Relaxed structures from a DFT study of O at the asymmetric 61.9° grain boundary (1 -5 5)/(-7 -1 1) (Σ17) in bcc Mo

They can include metastable forms and reference structures, such as a clean host or a free molecule. Learned potentials proposed many of the starting structures, and made any amorphous part.

A form of the boundary (Mo274O16), relaxed in r2SCAN:
290
Lattice="8.9117 0 0.0028 2.2279 15.9106 -0.0032 4.1192 -2.2041 31.3251" pbc="T T T"
Mo 3.348 7.956 0.002
Mo 7.792 7.955 -0.002
Mo 5.56 9.516 0.225
Mo 10.019 9.514 0.228
Mo 3.339 11.076 0.47
Mo 7.772 11.071 0.478
Mo 5.56 12.63 0.692
Mo 10.009 12.625 0.686
Mo 3.329 14.182 0.893
Mo 7.788 14.184 0.89
Mo 10.022 15.742 1.095
Mo 5.566 15.751 1.098
Mo 1.119 1.402 1.311
Mo 5.576 1.414 1.304
Mo 3.36 2.976 1.513
Mo 7.809 2.975 1.517
Mo 1.127 4.523 1.727
Mo 5.592 4.535 1.752
Mo 3.358 6.088 1.976
Mo 7.814 6.081 1.99
Mo 5.583 7.648 2.224
Mo 10.014 7.657 2.195
Mo 3.344 9.216 2.434
Mo 7.787 9.215 2.431
Mo 5.559 10.749 2.702
Mo 10.004 10.769 2.673
Mo 3.32 12.317 2.9
Mo 7.782 12.308 2.909
Mo 5.553 13.865 3.103
Mo 10.007 13.87 3.109
Mo 3.338 15.446 3.294
Mo 7.79 15.444 3.292
Mo 3.353 1.102 3.493
Mo 7.801 1.102 3.488
Mo 1.147 2.663 3.729
Mo 5.599 2.66 3.729
Mo 3.371 4.206 3.945
Mo 7.823 4.217 3.967
Mo 5.626 5.79 4.24
Mo 10.079 5.785 4.198
Mo 3.301 7.352 4.329
Mo 7.856 7.325 4.393
Mo 10.034 8.917 4.635
Mo 5.621 8.875 4.689
Mo 3.321 10.496 4.887
Mo 7.778 10.455 4.903
Mo 5.547 12.011 5.159
Mo 9.997 12.002 5.172
Mo 7.766 13.549 5.348
Mo 3.323 13.553 5.348
Mo 5.554 15.108 5.445
Mo 10.013 15.087 5.436
Mo 1.117 0.803 5.645
Mo 5.56 0.78 5.644
O 4.776 7.09 5.828
Mo 7.84 2.374 5.927
Mo 3.415 2.445 5.981
Mo 5.761 3.824 6.239
Mo 10.027 3.938 6.223
Mo 3.599 5.398 6.289
Mo 7.886 5.455 6.299
Mo 10.191 7.003 6.534
Mo 3.36 8.678 6.743
Mo 7.802 8.489 6.766
Mo 9.967 10.087 7.134
Mo 5.569 10.184 7.153
O 2.807 3.949 7.392
Mo 7.738 11.733 7.442
Mo 3.283 11.742 7.453
O 9.523 5.378 7.627
Mo 9.984 13.325 7.645
Mo 3.305 0.459 7.678
Mo 7.774 0.454 7.669
O 5.152 5.238 7.674
Mo 5.528 13.341 7.668
Mo 3.32 14.883 7.651
Mo 7.78 14.896 7.656
O 3.091 6.809 7.834
O 7.164 6.84 7.784
Mo 5.502 1.781 8.19
Mo 9.905 1.751 8.213
Mo 5.219 7.287 8.209
Mo 3.154 2.894 9.116
Mo 3.266 9.519 9.08
Mo 7.631 9.498 9.083
Mo 7.66 2.766 9.156
O 7.528 4.818 9.247
Mo 9.907 11.434 9.471
Mo 5.44 11.478 9.485
Mo 5.348 4.634 9.613
Mo 9.775 4.722 9.608
O 9.913 6.89 9.674
Mo 7.686 13.547 9.814
Mo 12.123 13.555 9.818
Mo 7.57 6.891 9.876
Mo 3.112 6.828 9.961
Mo 7.627 -0.056 10.224
Mo 3.181 -0.033 10.196
Mo 9.861 8.956 10.398
Mo 5.413 8.991 10.468
Mo 5.4 2.236 10.777
Mo 9.868 2.247 10.777
Mo 3.189 11.211 10.964
Mo 7.655 11.204 10.954
Mo 3.169 4.428 11.183
Mo 7.631 4.38 11.267
Mo 5.423 13.397 11.309
Mo 9.874 13.39 11.309
Mo 5.415 6.544 11.498
Mo 5.412 -0.331 11.708
Mo 9.87 -0.329 11.708
Mo 9.831 6.499 11.698
Mo 3.177 8.684 12.028
Mo 7.636 8.692 12.032
Mo 7.635 1.845 12.221
Mo 3.178 1.858 12.228
Mo 5.412 10.905 12.494
Mo 9.871 10.884 12.475
Mo 5.393 4.047 12.722
Mo 9.865 4.038 12.73
Mo 7.644 13.099 12.908
Mo 12.095 13.098 12.909
Mo 3.179 6.234 13.132
Mo 7.618 6.24 13.127
Mo 3.187 -0.635 13.323
Mo 7.64 -0.643 13.334
Mo 5.404 8.416 13.537
Mo 9.857 8.42 13.553
Mo 5.412 1.529 13.788
Mo 9.865 1.522 13.792
Mo 7.634 10.602 14.002
Mo 12.091 10.6 14.006
Mo 3.184 3.716 14.251
Mo 7.633 3.718 14.256
Mo 5.406 12.794 14.421
Mo 9.865 12.791 14.431
Mo 5.403 5.919 14.674
Mo 9.867 5.908 14.713
Mo 5.406 -0.943 14.848
Mo 9.863 -0.945 14.852
Mo 7.642 8.104 15.117
Mo 12.087 8.104 15.112
Mo 3.178 1.225 15.319
Mo 7.631 1.224 15.32
Mo 5.406 10.29 15.546
Mo 9.869 10.291 15.544
Mo 5.39 3.415 15.78
Mo 9.853 3.417 15.779
Mo 7.628 12.483 16.005
Mo 12.081 12.481 16.006
Mo 3.172 5.603 16.212
Mo 7.617 5.602 16.207
Mo 9.852 14.649 16.476
Mo 5.396 14.652 16.473
Mo 5.392 7.798 16.612
Mo 9.856 7.787 16.651
Mo 5.394 0.915 16.894
Mo 9.853 0.912 16.904
Mo 7.626 9.989 17.069
Mo 12.074 9.991 17.074
Mo 3.167 3.107 17.319
Mo 7.625 3.104 17.323
Mo 5.394 12.185 17.532
Mo 9.846 12.178 17.536
Mo 5.402 5.286 17.772
Mo 9.855 5.291 17.788
Mo 7.618 14.349 17.991
Mo 12.072 14.342 18.001
Mo 7.64 7.467 18.198
Mo 12.079 7.473 18.193
Mo 3.163 0.609 18.416
Mo 7.614 0.608 18.417
Mo 5.394 9.669 18.595
Mo 9.866 9.659 18.602
Mo 5.388 2.822 18.849
Mo 9.846 2.801 18.831
Mo 12.081 11.848 19.096
Mo 7.624 11.862 19.103
Mo 7.622 5.014 19.292
Mo 12.081 5.023 19.297
Mo 5.427 7.208 19.627
Mo 5.389 14.035 19.616
Mo 9.847 14.038 19.616
Mo 9.844 7.163 19.826
Mo 5.384 0.317 20.015
Mo 9.836 0.309 20.016
Mo 7.627 9.327 20.058
Mo 12.09 9.278 20.141
Mo 7.604 2.502 20.37
Mo 12.069 2.496 20.361
Mo 5.391 11.46 20.547
Mo 9.859 11.471 20.547
Mo 9.846 4.715 20.856
Mo 5.398 4.75 20.927
Mo 12.077 13.739 21.129
Mo 7.632 13.763 21.101
Mo 7.689 6.815 21.448
Mo 12.147 6.878 21.364
Mo 3.136 0.151 21.507
Mo 7.573 0.16 21.51
O 5.346 6.816 21.651
Mo 5.484 8.985 21.717
Mo 9.91 9.073 21.712
Mo 9.818 2.229 21.84
Mo 5.351 2.272 21.853
O 7.73 8.888 22.078
Mo 7.628 4.209 22.241
Mo 11.993 4.188 22.245
Mo 12.105 10.813 22.208
Mo 7.598 10.94 22.169
Mo 10.04 6.42 23.116
Mo 9.757 11.926 23.134
Mo 5.354 11.956 23.112
O 8.095 6.867 23.541
O 12.167 6.897 23.491
Mo 11.953 13.248 23.647
Mo 7.478 -1.19 23.669
Mo 11.939 -1.177 23.674
Mo 5.275 0.381 23.68
Mo 9.73 0.366 23.657
O 5.735 8.329 23.698
O 10.107 8.468 23.65
Mo 7.485 13.253 23.655
Mo 7.521 1.974 23.883
Mo 11.976 1.965 23.871
O 12.452 9.757 23.932
Mo 9.689 3.523 24.172
Mo 5.291 3.62 24.19
Mo 11.899 5.028 24.582
Mo 7.457 5.217 24.559
Mo 5.068 6.703 24.79
Mo 7.373 8.251 25.025
Mo 11.66 8.309 25.035
Mo 5.232 9.769 25.102
Mo 9.498 9.882 25.085
Mo 11.844 11.262 25.344
Mo 7.419 11.332 25.397
O 10.482 6.616 25.496
Mo 9.699 12.926 25.681
Mo 14.142 12.903 25.68
Mo 5.246 -1.38 25.889
Mo 9.705 -1.402 25.88
Mo 7.493 0.158 25.977
Mo 11.935 0.153 25.977
Mo 5.262 1.705 26.153
Mo 9.712 1.695 26.166
Mo 11.938 3.21 26.438
Mo 7.481 3.251 26.422
Mo 9.638 4.832 26.636
Mo 5.225 4.789 26.69
Mo 7.402 6.382 26.931
Mo 11.957 6.354 26.996
Mo 5.179 7.922 27.127
Mo 9.633 7.917 27.085
Mo 7.436 9.489 27.357
Mo 11.888 9.5 27.38
Mo 9.66 11.046 27.596
Mo 14.112 11.044 27.595
Mo 7.457 12.605 27.837
Mo 11.906 12.604 27.831
Mo 7.469 -1.738 28.032
Mo 11.921 -1.739 28.031
Mo 5.252 -0.164 28.216
Mo 9.706 -0.158 28.222
Mo 7.477 1.398 28.416
Mo 11.939 1.389 28.425
Mo 9.7 2.958 28.623
Mo 5.255 2.938 28.651
Mo 7.472 4.492 28.894
Mo 11.915 4.49 28.891
Mo 5.245 6.05 29.129
Mo 9.676 6.058 29.1
Mo 7.445 7.625 29.334
Mo 11.9 7.619 29.348
Mo 9.667 9.171 29.572
Mo 14.132 9.183 29.597
Mo 7.45 10.731 29.808
Mo 11.899 10.731 29.811
Mo 9.683 12.293 30.021
Mo 14.14 12.304 30.014
Mo 5.237 -2.035 30.23
Mo 9.693 -2.044 30.227
Mo 7.471 -0.478 30.434
Mo 11.93 -0.475 30.432
Mo 5.249 1.082 30.639
Mo 9.698 1.077 30.633
Mo 7.487 2.635 30.846
Mo 11.919 2.63 30.854
Mo 5.239 4.192 31.096
Mo 9.699 4.19 31.1

A form of the boundary (Mo274O16), relaxed in r2SCAN:
290
Lattice="8.9117 0 0.0065 2.2279 15.9106 -0.0062 4.4707 -2.5858 31.2998" pbc="T T T"
Mo 3.344 7.954 -0.002
Mo 7.796 7.957 0.002
Mo 5.571 9.516 0.227
Mo 10.024 9.516 0.226
Mo 3.341 11.067 0.467
Mo 7.798 11.074 0.468
Mo 5.57 12.627 0.689
Mo 10.023 12.623 0.693
Mo 3.343 14.18 0.898
Mo 7.794 14.185 0.899
Mo 5.57 15.746 1.1
Mo 10.026 15.74 1.097
Mo 1.118 1.402 1.301
Mo 5.57 1.407 1.304
Mo 3.337 2.974 1.521
Mo 7.804 2.969 1.517
Mo 1.115 4.533 1.744
Mo 5.57 4.533 1.737
Mo 3.341 6.085 1.987
Mo 7.794 6.089 1.984
Mo 5.562 7.643 2.226
Mo 10.026 7.652 2.223
Mo 3.341 9.217 2.428
Mo 7.794 9.214 2.429
Mo 5.575 10.768 2.671
Mo 10.021 10.773 2.678
Mo 3.343 12.329 2.909
Mo 7.797 12.321 2.913
Mo 5.571 13.877 3.114
Mo 10.024 13.874 3.11
Mo 3.342 15.446 3.297
Mo 7.8 15.44 3.29
Mo 3.346 1.108 3.486
Mo 7.803 1.101 3.48
Mo 1.119 2.672 3.723
Mo 5.576 2.668 3.707
Mo 7.786 4.221 3.949
Mo 3.365 4.229 3.97
Mo 5.568 5.787 4.211
Mo 10.022 5.79 4.189
Mo 3.336 7.3 4.421
Mo 7.79 7.326 4.403
Mo 5.577 8.905 4.634
Mo 9.996 8.908 4.622
Mo 3.338 10.491 4.841
Mo 7.799 10.461 4.89
Mo 5.571 12.02 5.185
Mo 10.024 12.014 5.185
Mo 3.345 13.56 5.384
Mo 7.804 13.564 5.382
Mo 5.571 15.102 5.464
Mo 10.038 15.107 5.473
Mo 1.12 0.763 5.629
Mo 5.584 0.79 5.622
Mo 3.346 2.406 5.898
Mo 7.792 2.372 5.869
Mo 10.051 3.861 6.13
Mo 5.595 3.954 6.262
Mo 7.884 5.43 6.332
Mo 3.287 5.463 6.408
Mo 3.301 8.618 6.633
Mo 10.023 7.079 6.674
Mo 7.785 8.511 6.713
Mo 5.559 7.138 6.758
Mo 5.573 10.212 7.049
Mo 10.046 10.192 7.079
Mo 3.337 11.723 7.468
Mo 7.799 11.711 7.47
Mo 3.348 0.495 7.682
Mo 7.848 0.532 7.698
O 5.026 5.326 7.668
Mo 5.578 13.342 7.719
Mo 10.025 13.362 7.714
Mo 3.342 14.913 7.731
Mo 7.795 14.891 7.691
Mo 5.522 1.949 7.945
Mo 10.022 1.937 8.034
O 2.122 6.075 8.105
O 8.462 5.321 8.32
O 4.127 7.604 8.268
O 6.639 7.677 8.544
Mo 7.864 3.374 8.571
O 9.118 7.822 8.603
Mo 3.345 9.338 9.069
Mo 7.807 9.375 9.068
O 7.002 1.519 9.288
Mo 3.31 2.512 9.315
O 3.361 4.559 9.383
Mo 10.119 4.7 9.389
Mo 5.557 11.314 9.447
Mo 10.035 11.334 9.451
Mo 5.53 4.56 9.591
Mo 7.806 13.422 9.804
Mo 12.261 13.409 9.811
Mo 7.815 6.53 9.893
Mo 3.285 6.705 9.941
Mo 3.353 -0.312 10.174
Mo 7.856 -0.268 10.272
Mo 10.042 8.764 10.384
Mo 5.644 8.75 10.453
Mo 10 2.087 10.71
Mo 5.609 2.04 10.754
Mo 3.353 11.033 10.941
Mo 7.811 11.045 10.936
Mo 7.806 4.173 11.207
Mo 5.58 13.202 11.305
Mo 10.041 13.211 11.32
Mo 3.389 4.172 11.365
Mo 5.585 6.311 11.557
Mo 10.059 6.326 11.582
Mo 5.581 -0.536 11.731
Mo 10.034 -0.517 11.699
Mo 3.378 8.486 11.98
Mo 7.807 8.494 12.007
Mo 3.361 1.629 12.228
Mo 7.834 1.662 12.279
Mo 5.588 10.692 12.47
Mo 10.049 10.69 12.467
Mo 5.593 3.831 12.713
Mo 10.037 3.846 12.68
Mo 7.814 12.909 12.896
Mo 12.267 12.9 12.893
Mo 3.363 6.049 13.142
Mo 7.818 6.034 13.099
Mo 3.357 -0.84 13.322
Mo 7.821 -0.836 13.338
Mo 5.595 8.213 13.53
Mo 10.043 8.225 13.513
Mo 5.586 1.336 13.78
Mo 10.051 1.335 13.774
Mo 7.814 10.402 13.974
Mo 12.273 10.397 13.971
Mo 3.358 3.514 14.279
Mo 7.829 3.531 14.253
Mo 5.586 12.591 14.415
Mo 10.041 12.588 14.415
Mo 5.595 5.723 14.675
Mo 10.044 5.723 14.671
Mo 5.587 -1.141 14.848
Mo 10.044 -1.139 14.841
Mo 7.82 7.902 15.102
Mo 12.271 7.909 15.087
Mo 3.359 1.03 15.316
Mo 7.818 1.03 15.321
Mo 5.589 10.085 15.537
Mo 10.042 10.092 15.531
Mo 5.568 3.233 15.769
Mo 10.021 3.24 15.764
Mo 7.792 12.295 15.98
Mo 12.251 12.295 15.984
Mo 3.339 5.415 16.213
Mo 7.79 5.423 16.199
Mo 5.567 14.463 16.459
Mo 10.023 14.466 16.452
Mo 5.567 7.602 16.629
Mo 10.015 7.602 16.625
Mo 5.569 0.736 16.886
Mo 10.024 0.734 16.885
Mo 7.781 9.793 17.047
Mo 12.252 9.811 17.022
Mo 3.337 2.928 17.329
Mo 7.797 2.923 17.326
Mo 5.56 11.99 17.526
Mo 10.024 11.989 17.52
Mo 5.567 5.1 17.788
Mo 10.015 5.112 17.77
Mo 7.79 14.16 17.962
Mo 12.253 14.164 17.978
Mo 7.792 7.291 18.201
Mo 12.247 7.276 18.158
Mo 3.343 0.425 18.407
Mo 7.796 0.416 18.404
Mo 5.573 9.479 18.62
Mo 10.017 9.493 18.587
Mo 5.561 2.635 18.833
Mo 10.022 2.633 18.83
Mo 7.776 11.663 19.022
Mo 12.249 11.696 19.072
Mo 7.803 4.83 19.293
Mo 12.233 4.839 19.321
Mo 5.576 13.842 19.601
Mo 10.029 13.861 19.569
Mo 5.552 6.998 19.718
Mo 10.025 7.014 19.744
Mo 12.221 9.153 19.935
Mo 5.57 0.114 19.98
Mo 10.03 0.122 19.995
Mo 7.804 9.151 20.093
Mo 7.799 2.28 20.365
Mo 12.257 2.292 20.359
Mo 10.001 11.285 20.546
Mo 5.61 11.238 20.591
Mo 9.967 4.574 20.847
Mo 5.568 4.561 20.916
Mo 7.755 13.593 21.029
Mo 12.257 13.637 21.126
Mo 12.325 6.62 21.359
Mo 7.796 6.795 21.407
Mo 3.35 -0.084 21.489
Mo 7.805 -0.097 21.496
Mo 10.08 8.765 21.709
Mo 5.575 1.991 21.849
Mo 10.053 2.011 21.853
Mo 5.491 8.624 21.911
O 12.249 8.766 21.917
Mo 12.3 10.813 21.985
O 8.608 11.805 22.012
Mo 7.803 3.95 22.233
Mo 12.265 3.987 22.232
O 6.492 5.503 22.697
Mo 7.746 9.951 22.729
O 8.972 5.648 22.756
O 11.483 5.721 23.032
O 7.148 8.004 22.98
O 13.489 7.25 23.195
Mo 5.588 11.388 23.266
Mo 10.089 11.376 23.355
Mo 7.815 -1.566 23.609
Mo 12.268 -1.588 23.569
Mo 5.585 -0.037 23.586
Mo 10.032 -0.017 23.581
O 10.585 7.998 23.632
Mo 7.762 12.793 23.602
Mo 12.263 12.83 23.619
Mo 7.811 1.614 23.83
Mo 12.273 1.602 23.832
Mo 5.564 3.133 24.221
Mo 10.037 3.113 24.251
Mo 10.051 6.187 24.543
Mo 7.825 4.814 24.587
Mo 5.587 6.246 24.626
Mo 12.309 4.707 24.667
Mo 12.323 7.862 24.893
Mo 7.726 7.894 24.969
Mo 10.016 9.371 25.038
Mo 5.559 9.464 25.17
Mo 12.265 10.919 25.402
Mo 7.818 10.953 25.431
Mo 10.026 12.535 25.678
Mo 14.491 12.562 25.671
Mo 5.572 -1.782 25.827
Mo 10.039 -1.778 25.836
Mo 7.807 -0.24 25.918
Mo 12.265 -0.235 25.916
Mo 5.587 1.311 26.115
Mo 10.039 1.305 26.115
Mo 7.812 2.863 26.41
Mo 12.272 2.834 26.459
Mo 5.614 4.417 26.678
Mo 10.033 4.42 26.666
Mo 7.82 5.999 26.897
Mo 12.275 6.025 26.88
Mo 5.588 7.535 27.111
Mo 10.042 7.538 27.089
Mo 12.245 9.096 27.33
Mo 7.824 9.104 27.351
Mo 10.034 10.657 27.593
Mo 14.491 10.653 27.577
Mo 7.807 12.223 27.821
Mo 12.264 12.217 27.814
Mo 7.81 -2.115 28.01
Mo 12.269 -2.121 28.004
Mo 10.039 -0.552 28.187
Mo 5.586 -0.549 28.191
Mo 7.813 1.004 28.387
Mo 12.267 0.996 28.391
Mo 5.589 2.552 28.622
Mo 10.036 2.557 28.629
Mo 7.816 4.111 28.871
Mo 12.269 4.107 28.872
Mo 5.584 5.673 29.077
Mo 10.048 5.681 29.075
Mo 7.816 7.236 29.316
Mo 12.269 7.24 29.314
Mo 10.04 8.792 29.563
Mo 14.495 8.792 29.556
Mo 7.807 10.355 29.783
Mo 12.273 10.35 29.779
Mo 10.04 11.918 29.996
Mo 14.492 11.923 30
Mo 5.584 -2.415 30.204
Mo 10.04 -2.421 30.2
Mo 7.817 -0.86 30.401
Mo 12.267 -0.856 30.402
Mo 5.587 0.701 30.608
Mo 10.041 0.698 30.611
Mo 7.812 2.251 30.832
Mo 12.27 2.258 30.833
Mo 5.586 3.809 31.074
Mo 10.039 3.809 31.073
